Relaxed structures from a DFT study of Na on Mg's site next to a vacancy of O in MgO (Fm-3m)

They can include metastable forms and reference structures, such as a clean host or a free molecule. Learned potentials proposed many of the starting structures, and made any amorphous part.

A periodic cell (Mg79NaO79, charge +1), relaxed in HSE06:
159
Lattice="4.2019 8.4039 -8.4039 8.4039 8.4039 4.2019 8.4039 -8.4039 4.2019" pbc="T T T"
O 6.299 6.352 -6.353
Mg 4.202 6.314 -6.316
Mg 8.392 6.303 -6.306
Mg 8.392 10.506 -6.306
Mg 6.277 8.404 -6.082
O 8.388 2.113 -4.2
Mg 10.516 2.085 -4.204
O 2.105 4.197 -4.198
Mg 4.199 4.201 -4.201
O 6.298 4.205 -4.203
Mg 8.404 4.197 -4.203
O 10.495 4.211 -4.209
Mg 12.583 4.242 -4.204
O 4.212 6.293 -4.192
Mg 6.295 6.284 -4.166
O 8.388 6.31 -4.213
Mg 10.495 6.303 -4.209
Mg 8.409 8.404 -4.172
O 10.487 8.404 -4.217
O 8.388 10.499 -4.213
Mg 10.495 10.506 -4.209
O 10.495 12.598 -4.209
Mg 12.583 12.567 -4.204
O 6.316 8.404 -4.133
O 14.703 2.053 -2.151
O 8.397 0.001 -2.094
Mg 10.52 0.001 -2.123
Mg 4.19 2.099 -2.096
O 6.286 2.092 -2.088
Mg 8.412 2.098 -2.108
O 10.516 2.101 -2.106
Mg 12.605 2.091 -2.114
O 4.192 4.192 -2.089
Mg 6.301 4.196 -2.096
O 8.401 4.198 -2.102
Mg 10.507 4.197 -2.111
O 12.613 4.216 -2.093
Mg 14.7 4.242 -2.083
O 6.303 6.293 -2.089
Mg 8.401 6.295 -2.101
O 10.501 6.3 -2.115
Mg 12.602 6.309 -2.106
O 14.701 6.315 -2.093
Mg 16.81 6.315 -2.093
O 8.405 8.404 -2.101
Mg 10.505 8.404 -2.122
O 12.605 8.404 -2.112
Mg 14.709 8.404 -2.103
Mg 8.401 10.514 -2.101
O 10.501 10.509 -2.115
Mg 12.602 10.5 -2.106
O 14.701 10.494 -2.093
Mg 16.81 10.494 -2.093
Mg 10.507 12.612 -2.111
O 12.613 12.593 -2.093
Mg 14.7 12.567 -2.083
O 12.656 0.001 -2.003
O 2.098 2.052 -2.049
O 10.521 8.404 -0.067
Mg 6.331 -2.116 0
O 8.41 -2.102 -0.005
Mg 10.513 -2.094 -0.008
Mg 4.387 0.001 0.002
O 6.341 0.001 0.002
Mg 8.426 0.001 -0.007
O 10.505 0.001 0
Mg 12.585 0.001 0.036
O 4.139 2.05 0.002
Mg 6.331 2.117 0
O 8.41 2.103 -0.005
Mg 10.513 2.096 -0.008
O 12.616 2.112 0.01
Mg 14.699 2.121 0.036
Mg 2.076 2.326 0.001
Mg 4.215 4.239 0.004
O 6.293 4.192 0.004
Mg 8.407 4.201 -0.002
O 10.509 4.208 0.004
Mg 12.603 4.204 0.001
O 14.702 4.2 -0.001
Mg 16.808 4.208 -0.001
Mg 6.31 6.307 0.008
O 8.414 6.292 -0.006
Mg 10.499 6.285 -0.035
O 12.593 6.313 0.011
Mg 14.703 6.306 0.006
O 16.791 6.292 0.002
Mg 18.92 6.32 -0.002
Mg 8.386 8.404 -0.032
Mg 12.617 8.404 -0.031
O 14.69 8.404 0.014
Mg 16.798 8.404 -0.002
O 18.804 8.404 -0.001
Na 20.978 8.404 0
Mg 10.499 10.524 -0.035
O 12.593 10.495 0.011
Mg 14.703 10.503 0.006
Mg 10.481 8.404 1.882
O 4.137 0.001 2.05
O 8.454 8.404 2.004
Mg 6.304 -4.203 2.105
O 8.41 -4.188 2.092
Mg 10.5 -4.164 2.084
O 6.288 -2.089 2.088
Mg 8.409 -2.094 2.095
O 10.508 -2.091 2.095
Mg 12.607 -2.098 2.109
Mg 6.328 0.001 2.113
O 8.404 0.001 2.099
Mg 10.505 0.001 2.101
O 12.606 0.001 2.11
Mg 14.703 0.001 2.124
O 6.288 2.09 2.088
Mg 8.409 2.095 2.094
O 10.508 2.092 2.095
Mg 12.607 2.099 2.109
O 14.707 2.112 2.113
Mg 6.304 4.204 2.105
O 8.41 4.189 2.092
Mg 10.5 4.165 2.084
O 12.596 4.214 2.113
Mg 14.705 4.209 2.106
O 16.805 4.208 2.1
O 6.311 6.303 2.105
Mg 8.403 6.314 2.115
Mg 12.594 6.306 2.106
O 14.69 6.313 2.114
Mg 16.816 6.307 2.094
O 18.92 6.304 2.096
Mg 14.733 8.404 2.09
O 10.502 6.353 2.153
O 12.542 8.404 2.156
O 8.452 -6.2 4.202
O 10.519 -4.129 4.202
O 8.395 -2.088 4.195
Mg 10.508 -2.074 4.203
O 12.614 -2.093 4.207
Mg 8.405 0.001 4.198
O 10.503 0.001 4.2
Mg 12.612 0.001 4.21
O 14.708 0.001 4.203
O 8.395 2.089 4.195
Mg 10.508 2.075 4.203
O 12.614 2.094 4.207
Mg 14.714 2.098 4.21
O 16.818 2.113 4.196
O 10.519 4.13 4.202
Mg 12.619 4.166 4.206
O 14.697 4.213 4.206
Mg 16.81 4.204 4.2
Mg 10.48 6.079 4.203
O 8.452 6.201 4.202
O 12.543 6.355 4.204
O 12.594 -4.208 6.295
O 12.594 0.001 6.297
Mg 14.719 0.001 6.322
O 14.715 2.102 6.307
Mg 16.806 2.091 6.317
O 12.594 4.209 6.295

A periodic cell (Mg79NaO79, net moment 1 μB), relaxed in HSE06:
159
Lattice="4.2019 8.4039 -8.4039 8.4039 8.4039 4.2019 8.4039 -8.4039 4.2019" pbc="T T T"
Mg 4.202 6.316 -6.318
O 6.303 6.317 -6.318
Mg 8.397 6.302 -6.304
Mg 8.397 10.506 -6.304
Mg 6.282 8.404 -6.183
O 8.391 2.111 -4.201
Mg 10.523 2.082 -4.203
O 2.102 4.202 -4.202
Mg 4.2 4.203 -4.202
O 6.301 4.202 -4.201
Mg 8.406 4.197 -4.202
O 10.495 4.213 -4.205
Mg 12.594 4.23 -4.203
O 4.206 6.292 -4.189
Mg 6.297 6.292 -4.185
O 8.396 6.306 -4.205
Mg 10.498 6.303 -4.205
O 6.315 8.404 -4.165
Mg 8.407 8.404 -4.187
O 10.497 8.404 -4.207
O 8.396 10.503 -4.205
Mg 10.498 10.506 -4.205
O 10.494 12.595 -4.205
Mg 12.593 12.578 -4.203
Mg 6.311 0 -2.105
O 8.392 0 -2.092
Mg 10.524 0 -2.122
O 2.101 2.087 -2.085
Mg 4.195 2.101 -2.098
O 6.294 2.097 -2.095
Mg 8.409 2.096 -2.107
O 10.51 2.101 -2.102
Mg 12.606 2.088 -2.116
O 14.707 2.087 -2.116
O 4.198 4.197 -2.096
Mg 6.302 4.198 -2.098
O 8.402 4.198 -2.102
Mg 10.508 4.197 -2.107
O 12.609 4.216 -2.091
Mg 14.703 4.222 -2.091
O 6.303 6.297 -2.096
Mg 8.403 6.296 -2.102
O 10.504 6.302 -2.108
Mg 12.604 6.306 -2.101
O 14.704 6.309 -2.098
Mg 16.812 6.311 -2.095
O 8.406 8.404 -2.103
Mg 10.507 8.404 -2.11
O 12.607 8.404 -2.107
Mg 14.709 8.404 -2.103
Mg 8.403 10.513 -2.102
O 10.504 10.506 -2.108
Mg 12.604 10.502 -2.101
O 14.704 10.499 -2.098
Mg 16.812 10.497 -2.095
Mg 10.508 12.611 -2.107
O 12.609 12.592 -2.091
Mg 14.702 12.587 -2.091
O 12.631 0 -1.991
Mg 6.312 -2.108 0
O 8.404 -2.1 -0.004
Mg 10.509 -2.095 -0.006
Na 0.016 0 0
Mg 4.279 0 0.001
O 6.307 0 0.002
Mg 8.412 0 -0.006
O 10.497 0 0.007
Mg 12.593 0 0.026
O 4.178 2.088 0.001
Mg 6.312 2.108 0
O 8.404 2.1 -0.004
Mg 10.51 2.096 -0.006
O 12.61 2.113 0.013
Mg 14.701 2.112 0.017
Mg 2.081 2.224 0
Mg 4.21 4.22 0.003
O 6.298 4.197 0.001
Mg 8.405 4.201 -0.001
O 10.506 4.203 0
Mg 12.604 4.202 0
O 14.705 4.202 0.001
Mg 16.81 4.208 0
Mg 6.309 6.307 0.005
O 8.409 6.291 -0.011
Mg 10.5 6.292 -0.017
O 12.601 6.308 0.005
Mg 14.705 6.303 0.003
O 16.795 6.293 0.001
Mg 18.927 6.322 -0.001
Mg 8.394 8.404 -0.025
O 10.52 8.404 -0.036
Mg 12.612 8.404 -0.014
O 14.698 8.404 0.005
Mg 16.799 8.404 -0.001
O 18.808 8.404 -0.001
Mg 10.5 10.516 -0.017
O 12.601 10.5 0.005
Mg 14.705 10.505 0.003
O 8.43 8.404 1.991
Mg 10.485 8.404 1.982
Mg 6.306 -4.204 2.105
O 8.407 -4.187 2.09
Mg 10.5 -4.183 2.091
O 6.295 -2.095 2.096
Mg 8.405 -2.097 2.095
O 10.505 -2.095 2.099
Mg 12.606 -2.101 2.105
O 4.178 0 2.088
Mg 6.31 0 2.107
O 8.4 0 2.1
Mg 10.503 0 2.101
O 12.604 0 2.106
Mg 14.705 0 2.111
O 6.295 2.095 2.096
Mg 8.404 2.097 2.095
O 10.505 2.096 2.099
Mg 12.606 2.102 2.105
O 14.707 2.107 2.106
Mg 6.305 4.204 2.105
O 8.407 4.187 2.09
Mg 10.5 4.183 2.091
O 12.602 4.207 2.106
Mg 14.706 4.206 2.103
O 16.806 4.207 2.1
O 6.307 6.302 2.102
Mg 8.404 6.316 2.116
O 10.506 6.318 2.117
Mg 12.599 6.304 2.104
O 14.698 6.307 2.107
Mg 16.812 6.308 2.095
O 18.914 6.303 2.1
O 12.582 8.404 2.117
O 8.429 -6.191 4.202
O 10.518 -4.163 4.202
O 8.4 -2.092 4.199
Mg 10.508 -2.088 4.202
O 12.611 -2.097 4.204
Mg 8.403 0 4.2
O 10.503 0 4.199
Mg 12.612 0 4.207
O 14.702 0 4.194
O 8.4 2.092 4.199
Mg 10.508 2.089 4.203
O 12.611 2.097 4.204
Mg 14.713 2.098 4.207
O 16.813 2.114 4.191
O 10.518 4.164 4.202
Mg 12.614 4.184 4.205
O 14.702 4.207 4.203
Mg 16.808 4.204 4.201
O 8.429 6.191 4.202
Mg 10.485 6.181 4.202
O 12.583 6.317 4.203
O 12.601 -4.203 6.3
O 12.595 0 6.294
Mg 14.727 0 6.322
O 14.711 2.103 6.304
Mg 16.808 2.089 6.318
O 12.601 4.204 6.3

A periodic cell (Mg79NaO79, charge -1), relaxed in HSE06:
159
Lattice="4.2019 8.4039 -8.4039 8.4039 8.4039 4.2019 8.4039 -8.4039 4.2019" pbc="T T T"
Mg 4.205 6.321 -6.321
O 6.305 6.288 -6.288
Mg 6.286 8.405 -6.285
O 8.417 8.405 -6.279
O 8.392 2.112 -4.202
Mg 10.526 2.083 -4.202
Mg 4.201 4.204 -4.202
O 6.303 4.2 -4.197
Mg 8.405 4.199 -4.203
O 10.493 4.217 -4.202
Mg 12.603 4.222 -4.202
O 4.201 6.292 -4.186
Mg 6.298 6.301 -4.198
O 8.402 6.303 -4.198
Mg 10.5 6.304 -4.203
O 6.314 8.405 -4.182
Mg 8.403 8.405 -4.197
O 10.508 8.405 -4.197
O 8.402 10.507 -4.198
Mg 10.5 10.505 -4.203
O 10.493 12.592 -4.202
Mg 12.603 12.587 -4.202
Mg 6.301 0.001 -2.098
O 8.39 0.001 -2.09
Mg 10.525 0.001 -2.121
O 2.103 2.117 -2.115
Mg 4.197 2.099 -2.096
O 6.302 2.103 -2.1
Mg 8.407 2.097 -2.106
O 10.504 2.103 -2.1
Mg 12.609 2.085 -2.119
O 14.708 2.117 -2.086
O 4.203 4.203 -2.1
Mg 6.303 4.2 -2.099
O 8.404 4.199 -2.102
Mg 10.509 4.198 -2.106
O 12.606 4.219 -2.089
Mg 14.704 4.208 -2.099
O 6.303 6.301 -2.1
Mg 8.404 6.298 -2.102
O 10.506 6.305 -2.103
Mg 12.606 6.304 -2.098
O 14.706 6.307 -2.101
Mg 16.813 6.308 -2.096
Mg 6.303 8.405 -2.099
O 8.407 8.405 -2.103
Mg 10.508 8.405 -2.102
O 12.61 8.405 -2.104
Mg 14.709 8.405 -2.103
Mg 8.404 10.512 -2.102
O 10.506 10.505 -2.103
Mg 12.606 10.505 -2.098
O 14.706 10.502 -2.101
Mg 16.813 10.501 -2.096
Mg 10.509 12.611 -2.106
O 12.606 12.591 -2.089
Mg 14.704 12.601 -2.099
O 12.605 0.001 -1.981
O 10.505 -4.196 -0.004
Mg 6.302 -2.101 0
O 8.402 -2.098 -0.002
Mg 10.508 -2.095 -0.004
Na 0.034 0.001 0
Mg 4.176 0.001 0.002
O 6.296 0.001 0.003
Mg 8.403 0.001 -0.005
O 10.49 0.001 0.014
Mg 12.602 0.001 0.018
Mg 2.085 2.121 0
O 4.216 2.123 0.002
Mg 6.302 2.102 0
O 8.402 2.1 -0.002
Mg 10.508 2.097 -0.004
O 12.605 2.114 0.016
Mg 14.702 2.104 0.004
Mg 4.205 4.208 0.002
O 6.305 4.206 0
Mg 8.405 4.202 0
O 10.505 4.198 -0.004
Mg 12.605 4.201 0
O 14.707 4.206 0.005
Mg 16.809 4.206 -0.001
Mg 6.31 6.307 0.003
O 8.406 6.291 -0.016
Mg 10.502 6.301 -0.004
O 12.607 6.304 0
Mg 14.706 6.302 0.002
O 16.796 6.294 0
Mg 18.93 6.323 -0.001
Mg 8.403 8.405 -0.019
O 10.519 8.405 -0.019
Mg 12.608 8.405 -0.002
O 14.707 8.405 -0.004
Mg 16.798 8.405 -0.001
O 18.803 8.405 -0.001
Mg 10.502 10.509 -0.004
O 12.607 10.506 0
Mg 14.706 10.507 0.002
O 8.405 8.405 1.98
O 4.203 -4.205 2.102
Mg 6.307 -4.203 2.104
O 8.404 -4.184 2.088
Mg 10.501 -4.196 2.099
Mg 4.197 -2.098 2.098
O 6.303 -2.098 2.102
Mg 8.403 -2.098 2.096
O 10.504 -2.096 2.102
Mg 12.606 -2.103 2.103
Mg 6.299 0.001 2.101
O 8.399 0.001 2.103
Mg 10.501 0.001 2.1
O 12.603 0.001 2.104
Mg 4.197 2.1 2.098
O 6.303 2.1 2.102
Mg 8.403 2.1 2.096
O 10.504 2.098 2.102
Mg 12.606 2.105 2.103
O 14.707 2.104 2.102
Mg 6.307 4.205 2.104
O 8.404 4.186 2.088
Mg 10.501 4.197 2.099
O 12.606 4.202 2.102
Mg 14.707 4.205 2.103
O 16.808 4.206 2.1
O 6.303 6.302 2.098
Mg 8.407 6.32 2.118
O 10.507 6.288 2.086
Mg 12.601 6.307 2.106
O 14.706 6.303 2.102
Mg 16.81 6.308 2.096
O 18.908 6.303 2.102
Mg 10.489 8.405 2.084
O 12.62 8.405 2.082
O 8.404 -6.181 4.202
O 10.517 -4.181 4.202
O 8.404 -2.093 4.202
Mg 10.509 -2.097 4.202
O 12.609 -2.098 4.201
Mg 8.403 0.001 4.202
O 10.503 0.001 4.199
Mg 12.611 0.001 4.204
O 14.697 0.001 4.187
O 8.404 2.095 4.202
Mg 10.509 2.099 4.202
O 12.609 2.1 4.201
Mg 14.714 2.098 4.205
O 16.809 2.115 4.186
O 10.517 4.182 4.202
Mg 12.609 4.197 4.204
O 14.709 4.2 4.202
Mg 16.809 4.203 4.202
O 8.404 6.183 4.202
Mg 10.489 6.285 4.202
O 12.62 6.282 4.203
O 12.607 -4.198 6.304
O 12.596 0.001 6.29
Mg 14.729 0.001 6.322
O 14.707 2.104 6.3
Mg 16.811 2.085 6.32

A periodic cell (Mg79NaO79, charge +1), relaxed in DD-r2SCAN (33.3% exact exchange):
159
Lattice="4.1658 8.3316 -8.3316 8.3316 8.3316 4.1658 8.3316 -8.3316 4.1658" pbc="T T T"
Mg 8.322 6.248 -6.25
Mg 4.165 6.259 -6.26
O 6.247 6.296 -6.296
Mg 8.322 10.416 -6.25
Mg 6.224 8.332 -6.03
O 8.317 2.094 -4.163
Mg 10.427 2.066 -4.166
O 2.088 4.161 -4.161
Mg 4.164 4.165 -4.164
O 6.245 4.168 -4.165
Mg 8.333 4.16 -4.165
O 10.406 4.175 -4.171
Mg 12.476 4.205 -4.167
O 4.177 6.239 -4.155
Mg 10.406 6.248 -4.171
O 8.317 6.256 -4.175
O 10.399 8.332 -4.179
O 8.317 10.408 -4.175
Mg 10.406 10.416 -4.171
O 10.406 12.489 -4.171
Mg 12.476 12.458 -4.167
Mg 6.242 6.23 -4.13
O 6.262 8.332 -4.097
Mg 8.338 8.332 -4.136
Mg 6.275 0 -2.093
O 8.326 0 -2.075
Mg 10.431 0 -2.103
O 14.578 2.036 -2.131
Mg 4.156 2.082 -2.077
O 6.234 2.074 -2.069
Mg 8.341 2.08 -2.088
O 10.426 2.083 -2.086
Mg 12.497 2.073 -2.095
O 4.157 4.155 -2.07
Mg 6.248 4.161 -2.077
O 8.33 4.162 -2.083
Mg 10.418 4.16 -2.091
O 12.505 4.178 -2.075
Mg 14.575 4.204 -2.064
O 6.25 6.239 -2.07
Mg 8.33 6.241 -2.082
O 10.412 6.245 -2.095
Mg 12.495 6.255 -2.086
O 14.575 6.26 -2.074
Mg 16.666 6.26 -2.074
O 8.334 8.332 -2.083
Mg 10.416 8.332 -2.103
O 12.498 8.332 -2.092
Mg 14.583 8.332 -2.083
O 16.653 8.332 -2.087
Mg 8.33 10.423 -2.082
O 10.412 10.418 -2.095
Mg 12.495 10.409 -2.086
O 14.575 10.404 -2.074
Mg 16.666 10.404 -2.074
Mg 10.418 12.503 -2.091
O 12.505 12.485 -2.074
Mg 14.575 12.46 -2.064
O 12.547 0 -1.986
O 2.081 2.035 -2.031
O 10.431 8.332 -0.065
Mg 6.277 -2.098 0.001
O 8.339 -2.085 -0.003
Mg 10.423 -2.077 -0.006
Mg 4.351 0 0.003
O 6.288 0 0.003
Mg 8.355 0 -0.005
O 10.416 0 0.002
Mg 12.478 0 0.038
O 4.105 2.033 0.003
Mg 6.277 2.098 0.001
O 8.339 2.085 -0.003
Mg 10.423 2.078 -0.006
O 12.508 2.093 0.011
Mg 14.574 2.102 0.036
Mg 2.059 2.304 0.002
Mg 4.18 4.201 0.005
O 6.241 4.156 0.005
Mg 8.335 4.165 0
O 10.419 4.171 0.005
Mg 12.495 4.167 0.002
O 14.576 4.164 0
Mg 16.665 4.172 0.001
O 8.342 6.239 -0.004
Mg 10.41 6.231 -0.032
O 16.648 6.238 0.003
Mg 6.257 6.253 0.01
O 12.486 6.258 0.012
Mg 14.578 6.251 0.007
Mg 18.758 6.266 0
Mg 8.315 8.332 -0.031
Mg 12.509 8.332 -0.029
O 14.564 8.332 0.015
Mg 16.654 8.332 0
O 18.645 8.332 0
Na 20.796 8.332 0.001
Mg 10.41 10.432 -0.032
O 12.486 10.405 0.012
Mg 14.578 10.413 0.007
Mg 10.391 8.332 1.868
O 4.104 0 2.034
O 8.382 8.332 1.99
Mg 6.251 -4.167 2.088
O 8.339 -4.153 2.076
Mg 10.411 -4.129 2.068
O 6.235 -2.071 2.072
Mg 8.337 -2.076 2.078
O 10.419 -2.073 2.079
Mg 12.499 -2.08 2.093
Mg 6.274 0 2.096
O 8.333 0 2.082
Mg 10.416 0 2.085
O 12.498 0 2.094
Mg 14.578 0 2.107
O 6.235 2.072 2.072
Mg 8.337 2.077 2.078
O 10.419 2.074 2.079
Mg 12.499 2.081 2.093
O 14.582 2.093 2.096
Mg 10.411 4.13 2.068
Mg 6.251 4.168 2.088
O 8.339 4.153 2.076
O 12.489 4.177 2.096
Mg 14.58 4.172 2.089
O 16.662 4.17 2.083
O 6.257 6.248 2.088
O 18.758 6.249 2.08
Mg 8.33 6.259 2.098
O 10.413 6.297 2.135
Mg 12.488 6.251 2.089
O 14.565 6.258 2.096
Mg 16.672 6.253 2.078
O 12.436 8.332 2.138
O 8.38 -6.149 4.167
O 10.429 -4.095 4.168
O 8.324 -2.07 4.161
Mg 10.418 -2.057 4.168
O 12.506 -2.075 4.172
Mg 8.333 0 4.164
O 10.414 0 4.165
Mg 12.505 0 4.175
O 14.583 0 4.169
O 8.324 2.071 4.161
Mg 10.418 2.057 4.168
O 12.506 2.076 4.172
Mg 14.588 2.079 4.175
O 16.674 2.094 4.161
O 10.429 4.096 4.168
Mg 12.511 4.131 4.171
O 14.572 4.176 4.171
Mg 16.667 4.167 4.166
Mg 10.391 6.028 4.168
O 8.38 6.15 4.167
O 12.437 6.299 4.169
O 12.487 -4.172 6.242
O 12.487 4.173 6.242
Mg 14.594 0 6.269
O 14.589 2.084 6.254
Mg 16.662 2.073 6.264

A periodic cell (Mg79NaO79, net moment 1 μB), relaxed in DD-r2SCAN (33.3% exact exchange):
159
Lattice="4.1658 8.3316 -8.3316 8.3316 8.3316 4.1658 8.3316 -8.3316 4.1658" pbc="T T T"
Mg 4.166 6.262 -6.262
O 6.25 6.263 -6.263
Mg 8.326 6.247 -6.248
Mg 8.326 10.416 -6.248
Mg 6.228 8.332 -6.131
O 8.319 2.093 -4.164
Mg 10.433 2.064 -4.166
O 2.084 4.165 -4.165
Mg 4.164 4.167 -4.165
O 6.247 4.166 -4.164
Mg 8.334 4.161 -4.165
O 10.405 4.177 -4.168
Mg 12.486 4.194 -4.166
O 4.17 6.238 -4.153
Mg 10.409 6.248 -4.168
O 8.324 6.251 -4.168
Mg 8.335 8.332 -4.151
O 10.408 8.332 -4.17
O 8.324 10.412 -4.168
Mg 10.409 10.415 -4.168
O 10.405 12.487 -4.168
Mg 12.486 12.47 -4.166
Mg 6.243 6.239 -4.149
O 6.261 8.332 -4.129
Mg 6.257 0 -2.086
O 8.321 0 -2.073
Mg 10.434 0 -2.103
O 2.084 2.069 -2.066
Mg 4.16 2.083 -2.08
O 6.24 2.08 -2.077
Mg 8.337 2.078 -2.088
O 10.42 2.083 -2.083
Mg 12.497 2.07 -2.097
O 14.582 2.069 -2.097
O 4.162 4.161 -2.077
Mg 6.249 4.163 -2.08
O 8.331 4.162 -2.083
Mg 10.418 4.161 -2.088
O 12.501 4.179 -2.073
Mg 14.576 4.184 -2.073
O 6.249 6.243 -2.077
Mg 8.331 6.242 -2.083
O 10.414 6.248 -2.089
Mg 12.496 6.252 -2.082
O 14.578 6.255 -2.079
Mg 16.668 6.256 -2.076
O 8.334 8.332 -2.084
Mg 10.416 8.332 -2.091
O 12.499 8.332 -2.088
Mg 14.583 8.332 -2.084
Mg 8.331 10.421 -2.083
O 10.414 10.415 -2.089
Mg 12.496 10.412 -2.082
O 14.578 10.409 -2.079
Mg 16.667 10.407 -2.076
Mg 10.418 12.502 -2.088
O 12.501 12.484 -2.073
Mg 14.576 12.479 -2.073
O 12.523 0 -1.975
Mg 6.258 -2.09 0.001
O 8.332 -2.082 -0.003
Mg 10.419 -2.078 -0.005
Na 0.013 0 0.001
Mg 4.242 0 0.002
O 6.254 0 0.003
Mg 8.34 0 -0.005
O 10.408 0 0.008
Mg 12.486 0 0.027
O 4.144 2.07 0.002
Mg 6.258 2.09 0.001
O 8.332 2.082 -0.003
Mg 10.419 2.078 -0.005
O 12.502 2.094 0.013
Mg 14.575 2.093 0.017
Mg 2.063 2.202 0.001
Mg 4.174 4.183 0.004
O 6.245 4.162 0.002
Mg 8.333 4.165 0
O 10.416 4.166 0.001
Mg 12.496 4.165 0.001
O 14.578 4.165 0.002
Mg 16.666 4.171 0.001
O 8.337 6.237 -0.01
Mg 10.41 6.239 -0.015
Mg 14.579 6.249 0.004
O 16.651 6.239 0.001
Mg 6.255 6.252 0.006
O 12.493 6.253 0.006
Mg 18.765 6.268 0
Mg 8.323 8.332 -0.024
O 10.429 8.332 -0.034
Mg 12.504 8.332 -0.012
O 14.572 8.332 0.006
Mg 16.655 8.332 0
O 18.648 8.332 0
Mg 10.41 10.425 -0.015
O 12.493 10.41 0.006
Mg 14.579 10.415 0.004
O 8.357 8.332 1.977
Mg 10.395 8.332 1.968
Mg 6.252 -4.168 2.087
O 8.335 -4.151 2.073
Mg 10.41 -4.148 2.075
O 6.242 -2.077 2.079
Mg 8.333 -2.079 2.078
O 10.415 -2.078 2.082
Mg 12.498 -2.083 2.088
O 4.143 0 2.072
Mg 6.256 0 2.089
O 8.328 0 2.083
Mg 10.413 0 2.084
O 12.496 0 2.09
Mg 14.579 0 2.093
O 6.242 2.077 2.079
Mg 8.333 2.079 2.078
O 10.415 2.078 2.082
Mg 12.498 2.084 2.088
O 14.581 2.088 2.089
Mg 10.41 4.148 2.075
Mg 6.252 4.168 2.087
O 8.335 4.152 2.073
O 12.494 4.171 2.089
Mg 14.58 4.169 2.086
O 16.662 4.17 2.083
O 6.253 6.247 2.084
Mg 12.492 6.249 2.086
O 18.751 6.248 2.083
Mg 8.331 6.262 2.098
O 10.416 6.263 2.1
O 14.572 6.252 2.089
Mg 16.668 6.253 2.078
O 12.475 8.332 2.099
O 8.356 -6.14 4.166
O 10.428 -4.128 4.167
O 8.328 -2.074 4.164
Mg 10.418 -2.07 4.167
O 12.502 -2.079 4.169
Mg 8.332 0 4.165
O 10.413 0 4.164
Mg 12.504 0 4.172
O 14.577 0 4.16
O 8.328 2.074 4.164
Mg 10.418 2.071 4.167
O 12.502 2.08 4.168
Mg 14.587 2.079 4.172
O 16.668 2.095 4.156
O 10.428 4.128 4.167
Mg 12.506 4.149 4.169
O 14.576 4.17 4.168
Mg 16.664 4.167 4.166
O 8.356 6.14 4.166
Mg 10.395 6.13 4.167
O 12.475 6.262 4.168
O 12.493 -4.167 6.247
O 12.488 0 6.241
O 14.585 2.085 6.25
O 12.493 4.168 6.247
Mg 14.6 0 6.269
Mg 16.663 2.07 6.264
